Relaxed structures from a DFT study of the reaction Cl* + H* → HCl(g) (recombinative desorption) at neighbouring atoms of two dimers in one row (Ge-Cl and Ge-H) on otherwise clean Si0.5Ge0.5(001)-2×1, strained to the lattice of Si (−2.0%)

They can include metastable forms and reference structures, such as a clean host or a free molecule. Learned potentials proposed many of the starting structures, and made any amorphous part.

A slab (ClGe58H33Si54), relaxed in r2SCAN+rVV10 with the first 64 atoms held:
146
Lattice="15.3748 0 0 0 15.3748 0 0 0 25" pbc="T T F"
H 1.922 0.803 6.033
H 5.766 0.766 6
H 9.609 0.803 6.033
H 13.453 0.766 6
H 1.922 3.04 6.033
H 9.609 3.04 6.033
H 5.766 3.078 6
H 13.453 3.078 6
H 1.922 4.647 6.033
H 5.766 4.647 6.033
H 9.609 4.61 6
H 13.453 4.61 6
H 1.922 6.884 6.033
H 5.766 6.884 6.033
H 9.609 6.921 6
H 13.453 6.921 6
H 1.922 8.453 6
H 5.766 8.453 6
H 9.609 8.453 6
H 13.453 8.491 6.033
H 13.453 10.728 6.033
H 1.922 10.765 6
H 5.766 10.765 6
H 9.609 10.765 6
H 1.922 12.335 6.033
H 5.766 12.335 6.033
H 9.609 12.297 6
H 13.453 12.335 6.033
H 1.922 14.571 6.033
H 5.766 14.571 6.033
H 9.609 14.609 6
H 13.453 14.571 6.033
Si 1.922 1.922 7.018
Ge 5.766 1.922 7.018
Si 9.609 1.922 7.018
Ge 13.453 1.922 7.018
Si 1.922 5.766 7.018
Si 5.766 5.766 7.018
Ge 9.609 5.766 7.018
Ge 13.453 5.766 7.018
Ge 1.922 9.609 7.018
Ge 5.766 9.609 7.018
Ge 9.609 9.609 7.018
Si 13.453 9.609 7.018
Si 1.922 13.453 7.018
Si 5.766 13.453 7.018
Ge 9.609 13.453 7.018
Si 13.453 13.453 7.018
Si 0 1.922 8.424
Ge 3.844 1.922 8.424
Si 7.687 1.922 8.424
Ge 11.531 1.922 8.424
Ge 0 5.766 8.424
Si 3.844 5.766 8.424
Ge 7.687 5.766 8.424
Ge 11.531 5.766 8.424
Ge 0 9.609 8.424
Si 3.844 9.609 8.424
Si 7.687 9.609 8.424
Si 11.531 9.609 8.424
Ge 0 13.453 8.424
Ge 3.844 13.453 8.424
Si 7.687 13.453 8.424
Si 11.531 13.453 8.424
Si 7.669 -0.001 9.793
Si 15.317 0.027 9.818
Ge 7.681 3.818 9.838
Si 11.601 3.844 9.834
Ge 15.328 3.818 9.849
Si 3.89 3.867 9.786
Ge 3.829 7.689 9.821
Ge 7.66 7.716 9.839
Ge 11.542 7.718 9.844
Si 15.353 7.688 9.82
Si -0.001 11.531 9.816
Ge 3.883 11.503 9.838
Si 7.698 11.527 9.769
Si 11.559 11.53 9.778
Ge 11.547 15.344 9.859
Ge 3.833 15.372 9.874
Ge 1.977 3.816 11.146
Si 1.871 7.717 11.147
Si 1.912 11.509 11.123
Si 9.622 11.525 11.077
Si 1.848 0.026 11.15
Ge 9.672 3.829 11.182
Si 9.595 7.742 11.161
Si 9.565 15.343 11.156
Si 13.457 0 11.305
Ge 5.749 3.84 11.309
Si 13.436 3.845 11.319
Ge 5.738 7.706 11.34
Ge 13.483 7.71 11.312
Ge 5.841 11.52 11.302
Ge 13.469 11.539 11.267
Ge 5.791 15.352 11.322
Si 1.919 1.896 12.523
Si 9.588 1.867 12.512
Ge 1.921 5.787 12.54
Ge 9.669 5.826 12.531
Si 1.907 9.627 12.479
Si 9.607 9.652 12.463
Ge 1.904 13.446 12.498
Si 9.563 13.407 12.452
Si 13.443 1.923 12.689
Si 13.482 13.466 12.718
Ge 5.71 1.915 12.81
Ge 5.748 5.765 12.812
Ge 13.467 5.76 12.817
Ge 5.773 9.62 12.847
Si 13.477 9.634 12.756
Ge 5.807 13.427 12.84
Ge 0.04 1.866 14.046
Ge 11.458 2.083 14.039
Si 0.097 9.539 14.009
Ge 11.433 9.609 13.996
Si 3.681 9.704 14.044
Si 7.868 9.654 14.018
Ge 11.442 13.201 13.963
Ge 7.779 1.743 14.113
Si 3.68 1.995 14.085
Ge 7.801 5.824 14.118
Si 0.096 5.917 14.125
Si 3.744 13.267 14.084
Si 7.875 13.444 14.073
Si 0.042 13.561 14.07
Ge 3.758 5.636 14.226
Ge 11.446 5.956 14.182
Si 2.802 7.701 14.827
Si 0.945 11.557 14.785
Si 0.953 3.894 14.85
Ge 2.853 15.303 14.883
Ge 10.466 15.32 14.853
Ge 8.8 3.79 14.973
Ge 8.6 7.791 15.38
Ge 8.496 11.53 15.378
Si 0.576 7.764 15.532
Si 8.219 15.254 15.609
Si 11.072 3.896 15.662
Ge 3.216 11.484 15.674
Ge 0.471 15.364 15.692
Ge 3.211 3.742 15.759
Ge 10.997 11.469 15.818
Ge 11.083 7.846 15.893
H 7.678 11.499 16.68
Cl 7.373 7.867 17.208

A slab (Ge58H32Si54), relaxed in r2SCAN+rVV10 with the first 64 atoms held:
144
Lattice="15.3748 0 0 0 15.3748 0 0 0 25" pbc="T T F"
H 1.922 0.803 6.033
H 5.766 0.766 6
H 9.609 0.803 6.033
H 13.453 0.766 6
H 1.922 3.04 6.033
H 9.609 3.04 6.033
H 5.766 3.078 6
H 13.453 3.078 6
H 1.922 4.647 6.033
H 5.766 4.647 6.033
H 9.609 4.61 6
H 13.453 4.61 6
H 1.922 6.884 6.033
H 5.766 6.884 6.033
H 9.609 6.921 6
H 13.453 6.921 6
H 1.922 8.453 6
H 5.766 8.453 6
H 9.609 8.453 6
H 13.453 8.491 6.033
H 13.453 10.728 6.033
H 1.922 10.765 6
H 5.766 10.765 6
H 9.609 10.765 6
H 1.922 12.335 6.033
H 5.766 12.335 6.033
H 9.609 12.297 6
H 13.453 12.335 6.033
H 1.922 14.571 6.033
H 5.766 14.571 6.033
H 9.609 14.609 6
H 13.453 14.571 6.033
Si 1.922 1.922 7.018
Ge 5.766 1.922 7.018
Si 9.609 1.922 7.018
Ge 13.453 1.922 7.018
Si 1.922 5.766 7.018
Si 5.766 5.766 7.018
Ge 9.609 5.766 7.018
Ge 13.453 5.766 7.018
Ge 1.922 9.609 7.018
Ge 5.766 9.609 7.018
Ge 9.609 9.609 7.018
Si 13.453 9.609 7.018
Si 1.922 13.453 7.018
Si 5.766 13.453 7.018
Ge 9.609 13.453 7.018
Si 13.453 13.453 7.018
Si 0 1.922 8.424
Ge 3.844 1.922 8.424
Si 7.687 1.922 8.424
Ge 11.531 1.922 8.424
Ge 0 5.766 8.424
Si 3.844 5.766 8.424
Ge 7.687 5.766 8.424
Ge 11.531 5.766 8.424
Ge 0 9.609 8.424
Si 3.844 9.609 8.424
Si 7.687 9.609 8.424
Si 11.531 9.609 8.424
Ge 0 13.453 8.424
Ge 3.844 13.453 8.424
Si 7.687 13.453 8.424
Si 11.531 13.453 8.424
Si 7.693 0.001 9.778
Si 15.349 0.028 9.802
Ge 7.621 3.82 9.841
Si 11.555 3.844 9.833
Ge 15.285 3.813 9.838
Si 3.845 3.869 9.786
Si 0.019 7.687 9.818
Ge 3.886 7.688 9.815
Ge 3.843 11.502 9.836
Si 7.671 11.529 9.789
Si 11.529 11.531 9.773
Si 15.339 11.533 9.819
Ge 3.873 0 9.865
Ge 7.711 7.713 9.852
Ge 11.586 7.716 9.853
Ge 11.58 15.342 9.863
Si 1.888 0.031 11.12
Ge 1.918 3.815 11.141
Si 1.931 7.721 11.125
Si 1.87 11.513 11.132
Si 9.604 11.532 11.098
Si 9.585 15.356 11.139
Ge 9.607 3.806 11.176
Si 9.653 7.727 11.198
Ge 5.679 3.846 11.322
Si 13.394 3.814 11.302
Ge 5.795 7.701 11.348
Ge 13.54 7.7 11.322
Ge 5.783 11.524 11.307
Ge 13.422 11.541 11.266
Ge 5.834 15.371 11.308
Si 13.517 15.372 11.295
Si 1.922 1.886 12.507
Si 9.588 1.858 12.519
Ge 1.922 5.799 12.515
Si 1.91 9.617 12.471
Si 9.612 9.654 12.496
Si 9.578 13.435 12.458
Ge 1.9 13.47 12.48
Ge 9.639 5.789 12.579
Si 13.436 1.906 12.679
Si 13.501 9.635 12.729
Si 13.489 13.471 12.703
Ge 5.711 1.914 12.806
Ge 13.506 5.721 12.776
Ge 5.771 5.768 12.827
Ge 5.768 9.62 12.841
Ge 5.775 13.45 12.811
Ge 11.459 1.831 14.03
Ge 0.043 2.032 14.022
Si 3.678 9.511 14.047
Ge 11.498 9.497 14.037
Si 0.106 9.702 14.002
Si 0.049 13.273 14.042
Ge 11.464 13.622 13.983
Si 3.674 1.78 14.068
Ge 7.77 1.987 14.13
Si 0.116 5.626 14.119
Si 7.839 9.746 14.056
Si 7.826 13.315 14.054
Si 3.725 13.619 14.08
Ge 7.774 5.615 14.217
Ge 3.75 5.943 14.182
Ge 11.53 5.894 14.201
Si 10.582 3.856 14.847
Si 0.953 7.682 14.796
Ge 2.81 11.571 14.842
Si 8.704 15.317 14.812
Ge 2.808 3.839 14.907
Ge 8.697 7.714 14.941
Ge 10.583 11.561 14.864
Ge 0.911 15.312 14.898
Si 0.512 11.485 15.527
Si 0.512 3.825 15.604
Si 3.146 7.798 15.606
Ge 3.288 0.007 15.717
Ge 10.979 0.006 15.693
Ge 8.227 11.536 15.698
Ge 8.341 3.768 15.803
Ge 11.06 7.763 15.787

A slab (Ge58H32Si54), relaxed in r2SCAN+rVV10 with the first 64 atoms held:
144
Lattice="15.3748 0 0 0 15.3748 0 0 0 25" pbc="T T F"
H 1.922 0.803 6.033
H 5.766 0.766 6
H 9.609 0.803 6.033
H 13.453 0.766 6
H 1.922 3.04 6.033
H 9.609 3.04 6.033
H 5.766 3.078 6
H 13.453 3.078 6
H 1.922 4.647 6.033
H 5.766 4.647 6.033
H 9.609 4.61 6
H 13.453 4.61 6
H 1.922 6.884 6.033
H 5.766 6.884 6.033
H 9.609 6.921 6
H 13.453 6.921 6
H 1.922 8.453 6
H 5.766 8.453 6
H 9.609 8.453 6
H 13.453 8.491 6.033
H 13.453 10.728 6.033
H 1.922 10.765 6
H 5.766 10.765 6
H 9.609 10.765 6
H 1.922 12.335 6.033
H 5.766 12.335 6.033
H 9.609 12.297 6
H 13.453 12.335 6.033
H 1.922 14.571 6.033
H 5.766 14.571 6.033
H 9.609 14.609 6
H 13.453 14.571 6.033
Si 1.922 1.922 7.018
Ge 5.766 1.922 7.018
Si 9.609 1.922 7.018
Ge 13.453 1.922 7.018
Si 1.922 5.766 7.018
Si 5.766 5.766 7.018
Ge 9.609 5.766 7.018
Ge 13.453 5.766 7.018
Ge 1.922 9.609 7.018
Ge 5.766 9.609 7.018
Ge 9.609 9.609 7.018
Si 13.453 9.609 7.018
Si 1.922 13.453 7.018
Si 5.766 13.453 7.018
Ge 9.609 13.453 7.018
Si 13.453 13.453 7.018
Si 0 1.922 8.424
Ge 3.844 1.922 8.424
Si 7.687 1.922 8.424
Ge 11.531 1.922 8.424
Ge 0 5.766 8.424
Si 3.844 5.766 8.424
Ge 7.687 5.766 8.424
Ge 11.531 5.766 8.424
Ge 0 9.609 8.424
Si 3.844 9.609 8.424
Si 7.687 9.609 8.424
Si 11.531 9.609 8.424
Ge 0 13.453 8.424
Ge 3.844 13.453 8.424
Si 7.687 13.453 8.424
Si 11.531 13.453 8.424
Si 7.666 -0.001 9.789
Si 15.319 0.029 9.813
Ge 7.681 3.82 9.839
Si 11.608 3.847 9.83
Ge 15.338 3.813 9.841
Si 3.898 3.868 9.787
Ge 3.828 7.688 9.817
Ge 11.532 7.718 9.846
Si 15.344 7.685 9.822
Ge 3.883 11.502 9.836
Si 7.698 11.528 9.771
Si 11.556 11.53 9.781
Si 15.369 11.533 9.812
Ge 3.828 0 9.868
Ge 7.655 7.715 9.852
Ge 11.548 15.343 9.859
Si 1.847 0.03 11.147
Ge 1.984 3.812 11.143
Si 1.868 7.718 11.139
Si 1.909 11.511 11.116
Si 9.617 11.529 11.089
Si 9.559 15.353 11.149
Ge 9.677 3.82 11.176
Si 9.593 7.736 11.186
Si 13.467 0.002 11.297
Ge 5.751 3.844 11.316
Si 13.452 3.817 11.304
Ge 5.725 7.698 11.347
Ge 13.471 7.704 11.315
Ge 5.841 11.521 11.298
Ge 13.472 11.543 11.268
Ge 5.782 15.368 11.308
Si 1.924 1.896 12.528
Si 9.598 1.87 12.513
Ge 1.92 5.789 12.528
Si 1.905 9.629 12.469
Si 9.601 9.657 12.488
Ge 1.905 13.447 12.488
Si 9.586 13.419 12.459
Ge 9.626 5.81 12.567
Si 13.442 1.912 12.687
Si 13.495 9.631 12.728
Si 13.495 13.477 12.702
Ge 5.716 1.917 12.806
Ge 13.499 5.732 12.772
Ge 5.761 5.762 12.822
Ge 5.763 9.623 12.831
Ge 5.784 13.441 12.805
Ge 0.039 1.853 14.045
Si 0.099 9.532 14.003
Si 3.676 9.708 14.035
Ge 11.479 9.731 14.011
Ge 11.473 13.299 13.982
Ge 7.786 1.788 14.101
Si 3.691 2.003 14.086
Ge 11.467 2.033 14.05
Si 0.102 5.899 14.113
Si 7.826 9.515 14.062
Si 3.739 13.282 14.072
Si 0.048 13.558 14.063
Si 7.83 13.579 14.053
Ge 3.756 5.644 14.213
Ge 11.509 5.607 14.183
Ge 7.77 5.933 14.2
Si 0.959 3.877 14.847
Si 2.794 7.703 14.817
Si 0.947 11.552 14.776
Ge 10.592 7.69 14.947
Ge 8.705 11.549 14.885
Ge 2.858 15.316 14.885
Ge 10.54 15.338 14.858
Ge 8.722 3.849 14.963
Si 0.566 7.753 15.522
Si 8.257 15.318 15.606
Ge 3.217 3.751 15.75
Si 11.022 3.776 15.67
Ge 3.219 11.492 15.659
Ge 11.078 11.529 15.712
Ge 0.475 15.356 15.688
Ge 8.231 7.811 15.777

A slab (ClGe58H35Si54), relaxed in r2SCAN+rVV10 with the first 64 atoms held:
148
Lattice="15.3748 0 0 0 15.3748 0 0 0 25" pbc="T T F"
H 1.922 0.803 6.033
H 5.766 0.766 6
H 9.609 0.803 6.033
H 13.453 0.766 6
H 1.922 3.04 6.033
H 9.609 3.04 6.033
H 5.766 3.078 6
H 13.453 3.078 6
H 1.922 4.647 6.033
H 5.766 4.647 6.033
H 9.609 4.61 6
H 13.453 4.61 6
H 1.922 6.884 6.033
H 5.766 6.884 6.033
H 9.609 6.921 6
H 13.453 6.921 6
H 1.922 8.453 6
H 5.766 8.453 6
H 9.609 8.453 6
H 13.453 8.491 6.033
H 13.453 10.728 6.033
H 1.922 10.765 6
H 5.766 10.765 6
H 9.609 10.765 6
H 1.922 12.335 6.033
H 5.766 12.335 6.033
H 9.609 12.297 6
H 13.453 12.335 6.033
H 1.922 14.571 6.033
H 5.766 14.571 6.033
H 9.609 14.609 6
H 13.453 14.571 6.033
Si 1.922 1.922 7.018
Ge 5.766 1.922 7.018
Si 9.609 1.922 7.018
Ge 13.453 1.922 7.018
Si 1.922 5.766 7.018
Si 5.766 5.766 7.018
Ge 9.609 5.766 7.018
Ge 13.453 5.766 7.018
Ge 1.922 9.609 7.018
Ge 5.766 9.609 7.018
Ge 9.609 9.609 7.018
Si 13.453 9.609 7.018
Si 1.922 13.453 7.018
Si 5.766 13.453 7.018
Ge 9.609 13.453 7.018
Si 13.453 13.453 7.018
Si 0 1.922 8.424
Ge 3.844 1.922 8.424
Si 7.687 1.922 8.424
Ge 11.531 1.922 8.424
Ge 0 5.766 8.424
Si 3.844 5.766 8.424
Ge 7.687 5.766 8.424
Ge 11.531 5.766 8.424
Ge 0 9.609 8.424
Si 3.844 9.609 8.424
Si 7.687 9.609 8.424
Si 11.531 9.609 8.424
Ge 0 13.453 8.424
Ge 3.844 13.453 8.424
Si 7.687 13.453 8.424
Si 11.531 13.453 8.424
Si 7.695 0.003 9.779
Si 15.343 0.028 9.806
Ge 7.63 3.818 9.844
Si 11.56 3.839 9.83
Ge 15.294 3.812 9.836
Si 3.85 3.869 9.787
Si 0.014 7.687 9.821
Ge 3.881 7.688 9.816
Ge 7.705 7.713 9.849
Ge 3.839 11.504 9.836
Si 7.676 11.528 9.786
Si 11.533 11.529 9.773
Si 15.339 11.534 9.819
Ge 3.866 0.003 9.863
Ge 11.574 7.717 9.852
Ge 11.577 15.344 9.865
Si 1.883 0.033 11.122
Ge 1.924 3.818 11.143
Si 1.927 7.721 11.129
Si 1.868 11.516 11.134
Si 9.607 11.517 11.095
Si 9.584 15.351 11.147
Ge 9.619 3.795 11.178
Si 9.641 7.721 11.196
Ge 5.829 0.008 11.3
Si 13.401 3.807 11.295
Ge 5.685 3.853 11.324
Ge 5.789 7.696 11.347
Ge 13.529 7.706 11.32
Ge 5.787 11.528 11.298
Ge 13.426 11.547 11.269
Si 13.511 15.369 11.304
Si 9.614 13.422 12.44
Si 1.926 1.888 12.506
Si 9.59 1.851 12.542
Ge 1.927 5.8 12.522
Si 1.907 9.619 12.473
Si 9.612 9.643 12.492
Ge 1.896 13.473 12.484
Ge 9.606 5.777 12.55
Si 13.437 1.908 12.687
Si 13.504 9.637 12.732
Si 13.472 13.474 12.721
Ge 5.712 1.921 12.809
Ge 13.527 5.717 12.758
Ge 5.781 5.767 12.837
Ge 5.75 9.628 12.827
Ge 5.754 13.46 12.792
Ge 0.048 2.035 14.023
Si 3.673 9.515 14.048
Ge 11.477 9.636 13.996
Si 0.106 9.703 14.006
Si 7.829 9.671 14.021
Si 0.042 13.275 14.044
Si 7.831 13.443 13.986
Ge 11.433 13.567 13.987
Si 3.674 1.787 14.07
Ge 11.467 1.816 14.056
Si 0.121 5.628 14.126
Ge 11.518 5.77 14.13
Si 3.72 13.627 14.085
Ge 7.759 2.026 14.159
Ge 7.812 5.647 14.185
Ge 3.758 5.949 14.187
Si 8.753 0.016 14.837
Si 0.962 7.686 14.798
Ge 2.812 11.576 14.846
Ge 2.817 3.848 14.916
Si 10.518 3.797 14.891
Ge 0.91 15.311 14.901
Ge 8.395 7.732 15.285
Ge 8.44 11.569 15.325
Ge 10.914 11.595 15.292
Ge 10.876 7.74 15.374
Si 0.513 11.488 15.528
Si 0.517 3.825 15.609
Si 3.155 7.803 15.61
Ge 3.287 0.015 15.722
Ge 11.026 15.348 15.694
Ge 8.274 3.82 15.829
H 7.819 11.594 16.724
H 11.495 11.592 16.713
H 11.442 7.786 16.798
Cl 7.58 7.875 17.312

A slab (ClGe58H33Si54), relaxed in r2SCAN+rVV10 with the first 64 atoms held:
146
Lattice="15.3748 0 0 0 15.3748 0 0 0 25" pbc="T T F"
H 1.922 0.803 6.033
H 5.766 0.766 6
H 9.609 0.803 6.033
H 13.453 0.766 6
H 1.922 3.04 6.033
H 9.609 3.04 6.033
H 5.766 3.078 6
H 13.453 3.078 6
H 1.922 4.647 6.033
H 5.766 4.647 6.033
H 9.609 4.61 6
H 13.453 4.61 6
H 1.922 6.884 6.033
H 5.766 6.884 6.033
H 9.609 6.921 6
H 13.453 6.921 6
H 1.922 8.453 6
H 5.766 8.453 6
H 9.609 8.453 6
H 13.453 8.491 6.033
H 13.453 10.728 6.033
H 1.922 10.765 6
H 5.766 10.765 6
H 9.609 10.765 6
H 1.922 12.335 6.033
H 5.766 12.335 6.033
H 9.609 12.297 6
H 13.453 12.335 6.033
H 1.922 14.571 6.033
H 5.766 14.571 6.033
H 9.609 14.609 6
H 13.453 14.571 6.033
Si 1.922 1.922 7.018
Ge 5.766 1.922 7.018
Si 9.609 1.922 7.018
Ge 13.453 1.922 7.018
Si 1.922 5.766 7.018
Si 5.766 5.766 7.018
Ge 9.609 5.766 7.018
Ge 13.453 5.766 7.018
Ge 1.922 9.609 7.018
Ge 5.766 9.609 7.018
Ge 9.609 9.609 7.018
Si 13.453 9.609 7.018
Si 1.922 13.453 7.018
Si 5.766 13.453 7.018
Ge 9.609 13.453 7.018
Si 13.453 13.453 7.018
Si 0 1.922 8.424
Ge 3.844 1.922 8.424
Si 7.687 1.922 8.424
Ge 11.531 1.922 8.424
Ge 0 5.766 8.424
Si 3.844 5.766 8.424
Ge 7.687 5.766 8.424
Ge 11.531 5.766 8.424
Ge 0 9.609 8.424
Si 3.844 9.609 8.424
Si 7.687 9.609 8.424
Si 11.531 9.609 8.424
Ge 0 13.453 8.424
Ge 3.844 13.453 8.424
Si 7.687 13.453 8.424
Si 11.531 13.453 8.424
Si 7.69 0.001 9.776
Si 15.348 0.03 9.797
Ge 7.626 3.819 9.846
Si 11.555 3.838 9.833
Ge 15.284 3.813 9.84
Si 3.847 3.871 9.788
Si 0.022 7.685 9.817
Ge 3.885 7.687 9.813
Ge 3.841 11.502 9.834
Si 7.675 11.527 9.789
Si 11.534 11.529 9.772
Si 15.339 11.531 9.819
Ge 3.862 0.004 9.859
Ge 7.718 7.717 9.86
Ge 11.585 7.718 9.855
Ge 11.579 15.344 9.861
Si 1.882 0.035 11.12
Ge 1.918 3.819 11.143
Si 1.933 7.718 11.127
Si 1.87 11.512 11.132
Si 9.61 11.509 11.099
Si 9.584 15.36 11.139
Ge 9.614 3.801 11.183
Si 9.662 7.715 11.217
Ge 5.822 0.017 11.293
Si 13.519 0.006 11.288
Si 13.391 3.816 11.305
Ge 5.682 3.862 11.326
Ge 5.789 7.689 11.344
Ge 13.544 7.685 11.316
Ge 5.785 11.52 11.302
Ge 13.422 11.533 11.268
Si 9.584 13.422 12.431
Si 9.585 1.848 12.539
Si 1.919 1.889 12.506
Ge 1.922 5.8 12.526
Si 1.908 9.616 12.471
Si 9.602 9.654 12.525
Ge 1.893 13.472 12.476
Ge 9.611 5.77 12.578
Si 13.431 1.908 12.684
Si 13.505 9.617 12.723
Si 13.503 13.479 12.684
Ge 5.702 1.926 12.803
Ge 13.485 5.717 12.787
Ge 5.789 5.773 12.849
Ge 5.74 9.614 12.828
Ge 5.728 13.466 12.775
Ge 11.474 13.643 13.947
Ge 11.458 1.836 14.048
Ge 0.04 2.038 14.023
Si 7.807 9.608 14.036
Si 0.105 9.695 13.998
Si 0.048 13.278 14.039
Si 7.794 13.47 13.973
Si 3.668 1.789 14.069
Si 0.106 5.629 14.121
Ge 11.522 9.389 14.051
Si 3.668 9.508 14.053
Si 3.707 13.627 14.084
Ge 7.744 2.06 14.153
Ge 7.815 5.694 14.203
Ge 11.496 5.889 14.198
Ge 3.758 5.952 14.188
Si 8.716 0.044 14.824
Si 0.959 7.679 14.796
Ge 10.805 11.524 14.828
Ge 2.808 11.571 14.844
Ge 2.813 3.851 14.913
Si 10.547 3.856 14.857
Ge 0.907 15.318 14.9
Ge 8.51 7.733 15.34
Ge 8.369 11.561 15.265
Si 0.506 11.484 15.52
Si 0.513 3.83 15.604
Si 3.149 7.799 15.617
Ge 3.284 0.017 15.721
Ge 10.994 15.371 15.7
Ge 8.306 3.842 15.808
Ge 11.028 7.717 15.833
H 7.998 11.606 16.747
Cl 7.424 7.886 17.255
